Relaxed point defects in CaNaSiTe3 (C2/m)

Each is one defect in a periodic cell, named by the atoms that it adds and removes. Nearby atoms may have rearranged, and its site needn't be the most stable one. Unless it was free, the lattice is the bulk crystal's, which may come from another functional.

Si in place of one Te atom (Ca8Na8Si9Te23, charge -2), loosely relaxed in r2SCAN:
48
Lattice="6.2416 -6.4851 -8.0713 6.2416 6.4851 -8.0713 8.8066 -6.4851 8.1219" pbc="T T T"
Si 12.478 -0.009 -14.992
Na 11.283 -2.253 -12.061
Te 12.605 -4.42 -10.011
Te 12.435 -0.011 -9.978
Te 8.868 -2.127 -9.928
Te 8.859 2.093 -9.946
Si 10.035 -0.012 -9.179
Ca 6.268 -2.183 -8.08
Ca 6.269 2.165 -8.081
Ca 10.116 -4.487 -7.973
Ca 17.507 -4.35 -8.024
Ca 13.771 -2.239 -7.995
Si 13.423 -6.508 -6.794
Si 10.046 -0.011 -6.836
Te 14.998 -4.467 -6.158
Te 7.423 -4.409 -6.152
Te 7.431 4.393 -6.16
Si 11.281 -6.52 -6.111
Te 11.195 -2.157 -6.099
Te 7.612 -0.009 -6.095
Te 11.18 2.148 -6.111
Te 18.899 -6.499 -6.041
Na 12.445 -8.489 -4.203
Na 12.407 -4.55 -4.224
Na 16.206 -2.364 -4.064
Na 5.037 -4.253 -3.988
Na 8.785 -2.227 -4.002
Na 8.784 2.225 -4
Te 2.369 -0.004 -2.044
Te 9.955 -0.005 -1.956
Te 13.832 -10.889 -1.885
Te 10.091 -8.575 -1.865
Te 13.698 -6.494 -1.907
Te 10.08 -4.423 -1.873
Te 6.369 -2.096 -1.947
Te 13.837 -2.099 -1.889
Si 11.295 -6.495 -1.117
Si 7.549 -0.014 -1.047
Ca 11.266 -2.157 0.031
Ca 7.526 -4.271 0.078
Ca 3.866 -2.029 0.068
Si 11.284 -6.495 1.22
Te 8.768 -2.047 1.913
Te 12.51 -8.572 1.967
Te 8.892 -6.495 2.02
Te 12.504 -4.411 1.958
Na 9.98 -4.142 4.025
Si 8.806 -6.494 6.928

Si in place of one Te atom (Ca8Na8Si9Te23, charge -4), loosely relaxed in r2SCAN:
48
Lattice="6.2416 -6.4851 -8.0713 6.2416 6.4851 -8.0713 8.8066 -6.4851 8.1219" pbc="T T T"
Si 12.467 -0.012 -14.971
Na 11.263 -2.312 -12.086
Te 12.522 -4.456 -9.977
Te 12.421 -0.008 -9.991
Te 16.116 -2.29 -9.898
Te 8.939 -2.192 -9.906
Te 8.934 2.165 -9.908
Si 10.03 -0.011 -9.177
Ca 6.308 -2.144 -8.079
Ca 6.307 2.12 -8.08
Ca 17.463 -4.326 -8.039
Ca 13.74 -2.248 -7.993
Ca 10.113 -4.485 -7.906
Si 10.062 -0.014 -6.82
Si 13.416 -6.498 -6.734
Te 14.97 -4.462 -6.102
Te 7.412 -4.412 -6.12
Te 11.2 -2.165 -6.053
Te 11.196 2.139 -6.054
Te 7.415 4.388 -6.123
Si 11.274 -6.497 -6.047
Te 18.884 -6.501 -6.037
Te 7.654 -0.014 -6.01
Na 16.235 -2.268 -4.123
Na 12.401 -8.332 -3.992
Na 12.411 -4.669 -3.992
Na 5.018 -4.197 -4.012
Na 8.804 -2.235 -3.916
Na 8.807 2.207 -3.911
Te 2.383 -0.005 -1.976
Te 13.864 -10.884 -1.875
Te 14.205 -6.498 -1.879
Te 6.279 -2.051 -1.905
Te 13.86 -2.108 -1.877
Te 9.945 -0.011 -1.908
Te 9.869 -4.221 -1.83
Si 11.311 -6.497 -1.726
Si 7.527 -0.011 -1
Ca 11.218 -2.185 0.029
Ca 7.498 -4.26 0.079
Ca 3.87 -2.023 0.161
Si 11.301 -6.498 0.734
Te 12.48 -8.529 1.821
Te 12.48 -4.465 1.815
Te 8.966 -6.497 1.851
Te 8.729 -2.046 1.97
Na 9.995 -4.238 3.942
Si 8.8 -6.497 6.949

Si in place of one Te atom (Ca8Na8Si9Te23, charge +3, atomic moments summing to 0.5 μB), loosely relaxed in r2SCAN:
48
Lattice="6.2416 -6.4851 -8.0713 6.2416 6.4851 -8.0713 8.8066 -6.4851 8.1219" pbc="T T T"
Si 12.291 -0.275 -15.115
Na 11.324 -2.236 -12.04
Te 12.633 -4.398 -10.03
Te 12.388 0.065 -10.035
Te 8.817 -2.067 -9.922
Te 8.728 2.079 -9.92
Si 10.027 0.046 -9.167
Si 7.125 -4.87 -8.094
Ca 13.835 -2.088 -8.094
Ca 10.299 -4.135 -8.042
Ca 6.274 -1.817 -8.049
Ca 17.442 -4.281 -7.889
Ca 6.286 2.188 -7.896
Si 13.735 -6.474 -6.9
Si 10.032 0.051 -6.827
Te 11.303 -6.503 -6.164
Te 14.85 -4.368 -6.122
Te 11.309 -1.983 -6.071
Te 11.218 2.131 -6.056
Te 7.578 4.571 -6.074
Te 18.883 -6.464 -5.966
Te 7.664 0.003 -5.955
Na 12.28 -4.371 -4.136
Na 16.249 -2.487 -4.138
Na 12.499 -8.548 -4.023
Na 4.881 -4.179 -3.872
Na 8.958 -2.107 -3.899
Na 8.865 2.241 -3.931
Te 13.727 -2.437 -2.048
Te 10.195 -8.584 -1.856
Te 13.693 -6.375 -1.929
Te 10.02 -4.453 -1.85
Te 6.403 -2.092 -1.937
Te 10.006 0.044 -1.87
Te 2.232 0.124 -1.795
Te 13.925 -10.966 -1.694
Si 14.786 -0.389 -1.28
Si 7.572 0.003 -1.161
Si 11.314 -6.467 -1.073
Ca 3.869 -2.21 -0.017
Ca 7.528 -4.323 0.113
Ca 11.209 -2.213 0.07
Si 11.337 -6.462 1.271
Te 12.585 -8.559 2.016
Te 12.511 -4.361 2.045
Te 8.703 -2.027 2.001
Te 8.957 -6.514 2.1
Na 10.038 -4.129 3.994

Si in place of one Te atom (Ca8Na8Si9Te23, charge +1, atomic moments summing to 0.4 μB), relaxed in r2SCAN:
48
Lattice="6.2416 -6.4851 -8.0713 6.2416 6.4851 -8.0713 8.8066 -6.4851 8.1219" pbc="T T T"
Si 12.403 -0.186 -15.035
Na 11.302 -2.277 -12.063
Te 12.406 0.043 -10.051
Te 12.575 -4.403 -9.982
Te 8.792 -2.028 -10.004
Te 8.771 2.088 -9.97
Si 10.021 0.03 -9.224
Ca 9.977 -4.334 -8.167
Ca 13.762 -2.146 -8.052
Ca 6.324 -1.7 -8.028
Ca 6.246 2.308 -8.039
Ca 17.522 -4.344 -7.897
Si 6.911 -4.467 -7.225
Si 13.743 -6.49 -6.888
Si 10.027 0.036 -6.88
Te 11.132 -2.125 -6.174
Te 11.329 -6.5 -6.114
Te 14.912 -4.396 -6.112
Te 11.291 2.064 -6.089
Te 18.845 -6.639 -6.029
Te 7.664 0.179 -5.995
Te 7.565 4.467 -6.023
Na 4.836 -4.306 -4.058
Na 12.41 -4.296 -4.105
Na 16.293 -2.329 -4.071
Na 12.532 -8.634 -3.979
Na 8.828 -2.079 -4.001
Na 8.854 2.337 -3.934
Te 13.728 -2.184 -2.086
Te 13.671 -6.374 -1.968
Te 2.411 -0.163 -2.013
Te 10.013 -4.455 -1.935
Te 6.372 -2.094 -1.943
Te 9.959 0.045 -1.92
Te 10.167 -8.613 -1.826
Te 14.142 -10.914 -1.356
Si 7.544 0.001 -1.156
Si 11.293 -6.468 -1.122
Si 15.085 -0.352 -1.135
Ca 7.544 -4.318 0.04
Ca 3.829 -2.219 0.014
Ca 11.226 -2.214 -0.016
Si 11.3 -6.474 1.219
Te 12.57 -8.533 1.968
Te 8.91 -6.486 2.038
Te 12.491 -4.38 1.961
Te 8.718 -2.066 1.98
Na 10.135 -4.282 4.116

Si in place of one Te atom (Ca8Na8Si9Te23, charge -1, atomic moments summing to 0.3 μB), relaxed in r2SCAN:
48
Lattice="6.2416 -6.4851 -8.0713 6.2416 6.4851 -8.0713 8.8066 -6.4851 8.1219" pbc="T T T"
Si 12.471 -0.01 -14.981
Na 11.263 -2.258 -12.076
Te 12.571 -4.428 -9.95
Te 8.842 -2.109 -9.954
Te 12.428 -0.01 -9.992
Te 8.836 2.08 -9.964
Si 10.028 -0.011 -9.2
Ca 10.037 -4.386 -7.981
Ca 17.54 -4.34 -8.038
Ca 13.772 -2.221 -7.998
Si 10.009 -0.011 -6.858
Si 13.619 -6.501 -6.73
Si 11.371 -6.506 -6.262
Te 7.412 -4.403 -6.139
Te 15.049 -4.442 -6.11
Te 11.189 -2.118 -6.103
Te 7.59 -0.012 -6.097
Te 11.178 2.106 -6.11
Te 7.417 4.385 -6.146
Te 18.891 -6.502 -6.045
Na 12.456 -8.624 -4.2
Na 12.435 -4.398 -4.218
Na 5.016 -4.257 -4.004
Na 16.256 -2.311 -4.021
Na 8.758 -2.221 -3.994
Na 8.748 2.211 -3.995
Te 13.669 -6.494 -1.979
Te 2.396 -0.004 -1.982
Te 13.842 -10.899 -1.902
Te 10.086 -8.579 -1.887
Te 10.077 -4.419 -1.895
Te 6.338 -2.088 -1.887
Te 13.847 -2.091 -1.901
Te 9.903 -0.004 -1.91
Si 11.286 -6.495 -1.139
Si 7.516 -0.015 -1.017
Ca 15.056 -8.661 0.021
Ca 15.057 -4.33 0.023
Ca 11.295 -2.169 0.024
Ca 7.53 -4.289 0.076
Ca 3.794 -2.123 0.07
Si 11.29 -6.499 1.201
Te 12.514 -8.57 1.956
Te 8.902 -6.498 2.018
Te 12.508 -4.423 1.95
Te 8.811 -2.067 1.963
Na 10.025 -4.199 4.057
Si 8.811 -6.494 6.942

Si in place of one Te atom (Ca8Na8Si9Te23, charge -3, atomic moments summing to 0.5 μB), loosely relaxed in r2SCAN:
48
Lattice="6.2416 -6.4851 -8.0713 6.2416 6.4851 -8.0713 8.8066 -6.4851 8.1219" pbc="T T T"
Si 12.478 -0.01 -14.978
Na 11.263 -2.279 -12.072
Te 12.566 -4.439 -10
Te 12.432 -0.011 -9.997
Te 8.894 -2.155 -9.921
Te 8.895 2.132 -9.923
Si 10.036 -0.011 -9.185
Ca 6.28 -2.155 -8.09
Ca 6.281 2.135 -8.088
Ca 17.486 -4.34 -8.035
Ca 13.771 -2.243 -8.008
Ca 10.117 -4.483 -7.942
Si 13.42 -6.5 -6.766
Si 10.064 -0.015 -6.836
Si 11.279 -6.501 -6.074
Te 14.987 -4.466 -6.133
Te 7.419 -4.402 -6.14
Te 11.211 -2.161 -6.087
Te 7.64 -0.012 -6.063
Te 11.209 2.133 -6.089
Te 7.419 4.383 -6.141
Te 18.895 -6.498 -6.041
Na 12.386 -8.413 -4.101
Na 12.385 -4.588 -4.102
Na 16.216 -2.332 -4.088
Na 5.027 -4.232 -4
Na 8.803 -2.239 -3.961
Na 8.805 2.218 -3.963
Te 2.381 -0.008 -2.005
Te 13.847 -10.891 -1.878
Te 9.987 -8.691 -1.853
Te 13.909 -6.494 -1.898
Te 9.986 -4.303 -1.855
Te 6.325 -2.074 -1.928
Te 13.849 -2.101 -1.88
Te 9.95 -0.009 -1.934
Si 11.304 -6.496 -1.374
Si 7.539 -0.013 -1.026
Ca 11.244 -2.168 0.034
Ca 7.53 -4.269 0.062
Ca 3.875 -2.027 0.126
Si 11.291 -6.498 1.008
Te 12.495 -8.556 1.899
Te 8.929 -6.499 1.95
Te 12.491 -4.438 1.898
Te 8.746 -2.045 1.937
Na 9.973 -4.178 3.988
Si 8.809 -6.495 6.943

Te in place of one Na atom (Ca8Na7Si8Te25, charge +1), loosely relaxed in r2SCAN:
48
Lattice="6.2416 -6.4851 -8.0713 6.2416 6.4851 -8.0713 8.8066 -6.4851 8.1219" pbc="T T T"
Si 12.554 0.002 -14.939
Na 11.263 -2.389 -12.066
Te 9.053 1.947 -10.186
Te 12.588 -4.409 -9.941
Te 8.775 -2.134 -9.941
Te 12.548 -0.347 -9.904
Si 10.17 -0.182 -9.203
Ca 10.055 -4.318 -8.037
Ca 17.531 -4.209 -7.981
Ca 13.828 -2.281 -7.861
Si 13.752 -6.561 -6.896
Si 10.033 -0.013 -6.881
Te 11.203 2.092 -6.17
Te 7.466 4.363 -6.19
Te 11.362 -6.53 -6.082
Te 7.431 -4.363 -6.085
Te 7.618 0.052 -6.138
Te 15.035 -4.552 -6.04
Te 11.193 -2.096 -6.049
Te 18.99 -6.369 -5.839
Te 4.913 -4.277 -4.082
Na 12.51 -8.759 -4.007
Na 12.527 -4.272 -4.03
Na 8.804 -2.124 -4.021
Na 16.275 -2.101 -4.028
Na 8.786 2.302 -4.011
Te 9.989 -4.395 -2.079
Te 13.654 -6.466 -1.971
Te 9.947 0.083 -1.954
Te 10.058 -8.548 -1.878
Te 6.344 -2.142 -1.938
Te 13.835 -2.042 -1.859
Te 2.381 0.02 -1.932
Te 13.828 -10.859 -1.823
Si 11.227 -6.409 -1.226
Si 7.547 -0.002 -1.173
Ca 7.496 -4.434 -0.052
Ca 11.141 -2.217 -0.133
Ca 14.964 -4.313 0.028
Ca 3.793 -2.161 -0.033
Ca 14.992 -8.587 0.08
Si 11.184 -6.343 1.091
Te 12.424 -4.268 1.874
Te 8.702 -2.17 1.884
Te 12.405 -8.326 1.961
Te 8.841 -6.407 2.023
Na 10.052 -4.224 4.087
Si 8.793 -6.448 6.987

Te in place of one Na atom (Ca8Na7Si8Te25, charge +3), loosely relaxed in r2SCAN:
48
Lattice="6.2416 -6.4851 -8.0713 6.2416 6.4851 -8.0713 8.8066 -6.4851 8.1219" pbc="T T T"
Si 12.519 -0.007 -14.891
Na 11.253 -2.388 -12.111
Te 12.346 0.138 -10.279
Te 8.849 2.106 -10.216
Te 12.599 -4.402 -10.058
Te 8.806 -2.102 -10.032
Si 9.974 -0.012 -9.321
Ca 10.102 -4.311 -8.127
Ca 6.276 -2.133 -8.062
Ca 17.506 -4.369 -8.049
Ca 13.882 -2.277 -8.018
Si 10.036 0.049 -6.976
Si 13.716 -6.546 -6.924
Te 11.267 -2.034 -6.259
Te 11.218 2.117 -6.217
Te 11.337 -6.496 -6.106
Te 14.987 -4.518 -6.119
Te 7.658 0.026 -6.137
Te 7.452 4.389 -6.113
Te 7.409 -4.377 -5.928
Te 18.95 -6.351 -5.817
Na 12.527 -8.724 -4.011
Na 12.528 -4.283 -4.013
Te 5.004 -4.13 -4.036
Na 8.979 -2.159 -4.033
Na 16.077 -2.167 -3.988
Na 8.85 2.241 -4.045
Te 9.977 -0.024 -1.975
Te 10.118 -8.593 -1.871
Te 13.717 -6.493 -1.909
Te 10.073 -4.509 -1.898
Te 6.353 -2.141 -1.92
Te 2.351 0.027 -1.942
Te 13.836 -10.857 -1.804
Te 13.789 -2.035 -1.762
Si 7.586 0.045 -1.215
Si 11.338 -6.539 -1.091
Ca 7.553 -4.375 0.031
Ca 11.175 -2.268 0.004
Ca 3.734 -2.128 -0.011
Ca 14.944 -4.308 0.12
Si 11.231 -6.443 1.271
Te 8.698 -2.113 1.924
Te 12.465 -8.625 1.972
Te 8.839 -6.517 2.024
Te 12.446 -4.399 2.046
Na 9.95 -4.246 4.098
Si 8.781 -6.438 7.028

Te in place of one Na atom (Ca8Na7Si8Te25, charge -1), relaxed in r2SCAN:
48
Lattice="6.2416 -6.4851 -8.0713 6.2416 6.4851 -8.0713 8.8066 -6.4851 8.1219" pbc="T T T"
Na 11.158 -1.838 -12.095
Te 12.517 -4.38 -9.998
Te 8.857 -2.077 -9.89
Te 12.438 0.078 -9.911
Te 8.762 2.084 -9.606
Si 10.075 -0.014 -9.084
Ca 6.275 -2.137 -8.073
Ca 13.741 -2.118 -8.088
Ca 10.016 -4.321 -8.003
Ca 17.562 -4.265 -7.858
Ca 6.159 2.174 -7.924
Si 6.441 -6.469 -7.043
Si 13.761 -6.435 -6.906
Si 10.045 -0.012 -6.76
Te 19.001 -6.737 -6.596
Te 14.843 -4.298 -6.167
Te 7.423 -4.383 -6.143
Te 11.238 2.107 -6.051
Te 7.536 4.434 -6.137
Te 11.393 -6.487 -6.018
Te 11.244 -2.093 -6.026
Te 7.624 -0.003 -6.015
Te 18.264 -5.362 -4.233
Na 12.616 -8.728 -3.998
Na 12.542 -4.207 -3.982
Na 16.582 -2.509 -4.007
Na 8.71 -2.237 -4.012
Na 8.756 2.304 -3.992
Te 2.541 0.013 -2.09
Te 9.975 -4.517 -2.034
Te 9.906 0.116 -1.96
Te 13.894 -10.899 -1.88
Te 10.163 -8.63 -1.857
Te 13.701 -6.433 -1.938
Te 6.349 -2.084 -1.928
Te 14.001 -2.118 -1.947
Si 11.293 -6.486 -1.163
Si 7.499 0.023 -1.169
Ca 11.206 -2.25 -0.283
Ca 3.868 -2.095 0.046
Ca 7.54 -4.295 0.086
Si 11.284 -6.44 1.165
Te 12.349 -4.272 1.899
Te 8.821 -1.992 1.893
Te 12.597 -8.4 1.97
Te 8.909 -6.517 2.015
Na 10.034 -4.212 4.064
Si 8.964 -6.485 6.827

Te in place of one Na atom (Ca8Na7Si8Te25, charge -3), loosely relaxed in r2SCAN:
48
Lattice="6.2416 -6.4851 -8.0713 6.2416 6.4851 -8.0713 8.8066 -6.4851 8.1219" pbc="T T T"
Si 12.531 -0.112 -15.089
Na 11.221 -2.12 -12.09
Te 12.762 -4.247 -9.957
Te 8.729 -2.109 -9.957
Te 12.36 -0.127 -9.852
Te 8.576 1.912 -9.599
Si 9.974 -0.082 -9.103
Ca 10.169 -4.415 -8.322
Ca 17.594 -4.202 -7.902
Ca 6.249 -2.284 -7.878
Ca 13.773 -2.116 -7.868
Ca 6.091 2.043 -7.863
Si 13.896 -6.313 -6.808
Si 9.977 -0.103 -6.779
Te 7.792 -4.686 -6.489
Te 18.938 -6.61 -6.244
Te 11.447 -6.421 -6.1
Te 11.105 -2.237 -6.078
Te 11.207 2.039 -6.128
Te 7.457 4.316 -6.14
Te 15.101 -4.249 -5.893
Te 7.595 -0.091 -5.921
Na 8.08 -2.758 -4.218
Te 5.038 -3.866 -4.131
Na 12.531 -8.675 -4.013
Na 12.553 -4.177 -4.004
Na 8.841 2.233 -3.989
Na 17.049 -2.789 -3.822
Te 9.98 -4.249 -2.132
Te 2.422 -0.106 -2.147
Te 6.189 -1.923 -2.049
Te 10.047 -8.506 -1.859
Te 13.615 -6.464 -1.898
Te 13.952 -2.23 -1.937
Te 10.009 0.181 -1.88
Te 13.876 -10.931 -1.846
Si 11.163 -6.316 -1.232
Si 7.6 0.069 -1.041
Ca 7.438 -4.175 -0.15
Ca 11.282 -2.107 -0.156
Ca 3.759 -2.183 -0.017
Si 11.139 -6.341 1.072
Te 8.75 -6.255 1.911
Te 12.299 -4.235 1.918
Te 8.755 -2.029 1.898
Te 12.505 -8.317 1.998
Na 9.979 -4.25 4.048
Si 8.858 -6.598 6.851

Te in place of one Na atom (Ca8Na7Si8Te25, charge +2, atomic moments summing to 0.6 μB), loosely relaxed in r2SCAN:
48
Lattice="6.2416 -6.4851 -8.0713 6.2416 6.4851 -8.0713 8.8066 -6.4851 8.1219" pbc="T T T"
Si 12.406 -0.107 -14.958
Na 11.245 -2.396 -12.138
Te 12.304 0.157 -10.293
Te 8.807 2.122 -10.128
Te 12.628 -4.336 -9.974
Te 8.796 -2.109 -9.997
Si 9.942 0.003 -9.298
Ca 10.097 -4.314 -8.096
Ca 6.244 -2.145 -8.05
Ca 17.539 -4.409 -8.024
Ca 13.901 -2.253 -7.944
Si 10.033 0.041 -6.955
Si 13.778 -6.476 -6.858
Te 11.237 -2.049 -6.212
Te 11.231 2.11 -6.207
Te 7.474 4.372 -6.159
Te 11.375 -6.473 -6.073
Te 7.647 0.02 -6.136
Te 18.822 -6.648 -6.041
Te 15.041 -4.459 -6.026
Te 7.27 -4.462 -5.939
Na 12.536 -8.737 -4.005
Na 12.541 -4.272 -3.989
Te 4.988 -4.191 -4.018
Na 8.877 -2.146 -4.008
Na 16.138 -2.133 -4.001
Na 8.824 2.245 -4.037
Te 2.386 0.034 -1.951
Te 9.983 0.018 -1.975
Te 13.709 -6.509 -1.92
Te 10.069 -4.507 -1.92
Te 13.822 -2.063 -1.858
Te 6.387 -1.987 -1.911
Te 13.858 -10.867 -1.831
Te 10.112 -8.616 -1.85
Si 11.324 -6.544 -1.107
Si 7.618 0.088 -1.126
Ca 7.547 -4.279 -0.007
Ca 11.22 -2.249 -0.031
Ca 3.789 -2.112 -0.016
Ca 14.974 -4.311 0.072
Si 11.247 -6.468 1.248
Te 8.723 -2.087 1.941
Te 12.457 -8.639 1.974
Te 8.848 -6.451 2.009
Te 12.467 -4.419 1.997
Na 10 -4.216 4.082
Si 8.797 -6.469 6.972

Te in place of one Na atom (Ca8Na7Si8Te25, charge -2, atomic moments summing to 0.5 μB), relaxed in r2SCAN:
48
Lattice="6.2416 -6.4851 -8.0713 6.2416 6.4851 -8.0713 8.8066 -6.4851 8.1219" pbc="T T T"
Si 12.482 -0.286 -15.066
Na 11.099 -2.117 -12.096
Te 12.394 -0.08 -9.968
Te 12.673 -4.306 -9.941
Te 8.676 -2.023 -9.896
Te 8.842 2.126 -9.948
Si 10.007 0.033 -9.218
Ca 10.084 -4.344 -8.241
Ca 17.563 -4.273 -7.999
Ca 13.718 -2.12 -7.915
Ca 6.326 -2.417 -7.553
Si 9.984 0.025 -6.884
Si 13.835 -6.426 -6.741
Te 18.904 -6.538 -6.172
Te 7.979 -5.158 -6.194
Te 7.223 4.042 -6.201
Te 11.392 -6.408 -6.052
Te 11.075 -2.124 -6.104
Te 7.612 0.112 -6.08
Te 11.218 2.1 -6.118
Te 15.063 -4.333 -6.021
Te 5.942 -3.58 -4.734
Na 12.502 -8.794 -3.997
Na 12.546 -4.284 -4.003
Na 16.378 -2.342 -3.979
Na 8.526 -2.129 -3.983
Na 8.811 2.258 -3.991
Te 2.407 -0.077 -2.092
Te 10.024 -4.338 -2.019
Te 13.802 -2.123 -2.021
Te 9.971 -8.561 -1.874
Te 13.578 -6.656 -1.919
Te 9.914 0.034 -1.911
Te 13.955 -10.868 -1.746
Te 6.214 -1.881 -1.705
Si 11.164 -6.442 -1.188
Si 7.547 0.085 -0.991
Ca 14.976 -4.491 -0.131
Ca 7.46 -4.254 -0.067
Ca 11.282 -2.159 -0.023
Ca 3.647 -2.094 0.139
Si 11.092 -6.412 1.134
Te 12.436 -4.393 1.862
Te 12.348 -8.42 1.962
Te 8.724 -6.336 2.01
Te 8.75 -2.109 1.953
Na 10.075 -4.221 4.077
Si 8.834 -6.59 6.881

Te in place of one Ca atom (Ca7Na8Si8Te25, charge -2), loosely relaxed in r2SCAN:
48
Lattice="6.2416 -6.4851 -8.0713 6.2416 6.4851 -8.0713 8.8066 -6.4851 8.1219" pbc="T T T"
Si 12.508 -0.168 -15.013
Na 11.211 -2.258 -12.054
Te 12.624 -4.337 -9.981
Te 8.781 -2.014 -9.985
Te 12.458 -0.025 -10.025
Te 8.873 2.1 -9.989
Si 10.047 -0.009 -9.216
Ca 9.998 -4.248 -8.173
Ca 6.275 1.822 -8.092
Ca 17.973 -4.201 -7.978
Ca 13.854 -2.147 -8.027
Si 13.819 -6.43 -6.915
Si 10.099 0.088 -6.866
Te 5.568 -2.919 -6.518
Te 15.121 -4.41 -6.17
Te 11.268 -2.059 -6.156
Te 11.345 2.194 -6.198
Te 7.347 4.148 -6.246
Te 11.412 -6.393 -6.141
Te 18.928 -6.614 -6.049
Te 7.84 -4.927 -6.02
Te 7.819 0.152 -5.923
Na 8.651 -2.22 -4.158
Na 12.587 -4.207 -4.052
Na 12.6 -8.681 -4.018
Na 5.032 -4.418 -3.968
Na 8.912 2.37 -4.019
Na 15.912 -2.171 -3.904
Te 13.613 -6.486 -2.051
Te 10.037 -4.304 -2.045
Te 6.288 -1.95 -1.979
Te 2.382 -0.035 -2.014
Te 9.993 0.099 -1.959
Te 10.139 -8.573 -1.884
Te 13.894 -2.308 -1.746
Si 11.252 -6.392 -1.269
Si 7.6 0.057 -1.179
Ca 7.51 -4.191 -0.14
Ca 3.745 -2.109 0.016
Ca 11.282 -2.117 -0.031
Si 11.077 -6.276 1.062
Te 8.709 -6.244 1.904
Te 12.457 -4.365 1.886
Te 8.759 -2.054 1.888
Te 11.828 -8.371 2.167
Na 10.065 -4.175 4.13
Te 7.468 -4.789 5.805
Si 8.784 -6.574 6.899

Te in place of one Ca atom (Ca7Na8Si8Te25, charge -4), relaxed in r2SCAN:
48
Lattice="6.2416 -6.4851 -8.0713 6.2416 6.4851 -8.0713 8.8066 -6.4851 8.1219" pbc="T T T"
Na 11.558 -1.914 -12.222
Te 9.118 -1.985 -10.262
Te 8.882 2.096 -9.963
Te 12.385 -4.391 -9.901
Te 12.514 0.133 -9.927
Si 10.097 0.036 -9.203
Ca 18.001 -4.094 -8.236
Ca 13.77 -2.175 -8.092
Ca 9.433 -4.127 -7.932
Ca 6.323 1.805 -7.919
Si 6.11 -5.51 -7.146
Si 13.767 -6.397 -6.87
Si 10.037 -0.014 -6.844
Te 15.083 -4.353 -6.21
Te 11.262 -2.121 -6.156
Te 7.398 4.039 -6.222
Te 18.908 -6.248 -6.097
Te 11.274 2.09 -6.117
Te 11.389 -6.4 -6.048
Te 7.731 -0.217 -5.955
Te 7.903 -5.296 -5.377
Na 5.178 -4.029 -4.153
Na 8.746 -2.404 -4.062
Na 8.613 2.224 -4.144
Na 12.602 -4.205 -3.985
Na 16.001 -2.09 -3.972
Na 12.613 -8.775 -3.934
Te 13.625 -6.486 -2.018
Te 10.08 -8.511 -1.942
Te 2.346 0.003 -1.939
Te 9.877 0.097 -1.937
Te 10.098 -4.294 -1.834
Te 6.25 -2.017 -1.834
Te 13.983 -2.415 -1.644
Si 11.297 -6.435 -1.138
Si 14.956 -0.092 -1.144
Si 7.485 0.084 -1.132
Te 14.994 -9.717 0.035
Ca 7.528 -4.185 0.042
Ca 11.368 -2.028 0.058
Ca 3.619 -2.131 0.164
Si 11.193 -6.427 1.214
Te 8.769 -6.375 1.901
Te 12.405 -4.368 1.998
Te 8.788 -1.991 1.956
Te 12.154 -8.482 2.202
Na 9.91 -4.214 4.287
Te 7.131 -5.314 5.385

Te in place of one Ca atom (Ca7Na8Si8Te25, charge -1, atomic moments summing to 0.6 μB), relaxed in r2SCAN:
48
Lattice="6.2416 -6.4851 -8.0713 6.2416 6.4851 -8.0713 8.8066 -6.4851 8.1219" pbc="T T T"
Si 12.527 -0.149 -15.039
Na 11.138 -2.197 -12.102
Te 12.648 -4.347 -10.021
Te 8.732 -2.016 -10.028
Te 12.43 -0.031 -10.031
Te 8.861 2.105 -9.994
Si 10.011 -0.031 -9.262
Ca 10.001 -4.278 -8.261
Ca 17.643 -4.271 -8.188
Ca 13.78 -2.148 -8.015
Si 13.816 -6.45 -6.904
Si 10.047 0.012 -6.918
Te 6.047 -2.763 -6.337
Te 15.088 -4.408 -6.164
Te 11.168 -2.13 -6.17
Te 11.288 2.088 -6.171
Te 7.305 4.163 -6.231
Te 11.409 -6.396 -6.149
Te 18.954 -6.402 -6.089
Te 7.943 -4.987 -5.977
Te 7.732 0.178 -5.982
Na 8.662 -2.199 -4.074
Na 12.536 -8.739 -4.028
Na 12.575 -4.256 -4.015
Na 8.894 2.335 -3.999
Na 5.051 -4.323 -3.907
Na 16.049 -2.223 -3.927
Te 2.413 -0.083 -2.051
Te 10.008 -8.504 -1.952
Te 13.598 -6.549 -2.029
Te 10.061 -4.291 -1.977
Te 9.967 -0.001 -1.99
Te 13.964 -10.878 -1.922
Te 13.812 -2.123 -1.851
Te 6.27 -1.973 -1.916
Si 11.238 -6.412 -1.254
Si 7.578 0.044 -1.166
Ca 15.017 -4.543 -0.09
Ca 7.507 -4.243 -0.096
Ca 3.733 -2.144 0.048
Ca 11.296 -2.125 0.052
Si 11.111 -6.364 1.081
Te 12.491 -4.429 1.9
Te 8.726 -2.081 1.912
Te 12 -8.517 2.014
Te 8.75 -6.328 1.958
Na 10.094 -4.214 4.083
Si 8.824 -6.488 6.887

Te in place of one Ca atom (Ca7Na8Si8Te25, charge -3, atomic moments summing to 0.6 μB), loosely relaxed in r2SCAN:
48
Lattice="6.2416 -6.4851 -8.0713 6.2416 6.4851 -8.0713 8.8066 -6.4851 8.1219" pbc="T T T"
Na 11.542 -1.961 -12.224
Te 9.127 -2.018 -10.264
Te 8.869 2.083 -9.967
Te 12.392 -4.393 -9.919
Te 12.511 0.127 -9.942
Si 10.095 0.015 -9.223
Ca 17.799 -4.119 -8.117
Ca 13.752 -2.163 -8.087
Ca 9.562 -4.179 -7.972
Ca 6.3 1.861 -7.965
Si 6.11 -5.672 -7.106
Si 13.773 -6.403 -6.885
Si 10.023 -0.033 -6.87
Te 7.384 4.119 -6.271
Te 15.057 -4.348 -6.193
Te 11.388 -6.397 -6.082
Te 18.884 -6.276 -6.08
Te 11.248 -2.126 -6.149
Te 7.679 -0.22 -6.055
Te 11.253 2.055 -6.092
Te 7.865 -5.133 -5.414
Na 8.561 2.211 -4.192
Na 12.535 -8.653 -3.995
Na 12.567 -4.248 -3.99
Na 5.088 -4.106 -4.039
Na 8.74 -2.292 -4.034
Na 16.078 -2.155 -3.98
Te 13.614 -6.488 -1.993
Te 2.397 -0.034 -1.957
Te 10.062 -8.508 -1.933
Te 9.887 0.113 -1.943
Te 10.076 -4.297 -1.835
Te 6.277 -2.023 -1.842
Te 13.934 -2.347 -1.704
Si 11.28 -6.432 -1.127
Si 7.491 0.086 -1.146
Te 15.039 -9.841 0.035
Ca 7.521 -4.206 0.061
Ca 3.666 -2.17 0.145
Ca 11.326 -2.04 0.058
Si 11.201 -6.433 1.228
Te 8.781 -6.39 1.95
Te 12.418 -4.354 1.974
Te 8.765 -1.994 1.97
Te 12.226 -8.472 2.192
Na 10.045 -4.216 4.187
Te 7.316 -5.01 5.636
Si 8.804 -6.632 6.948
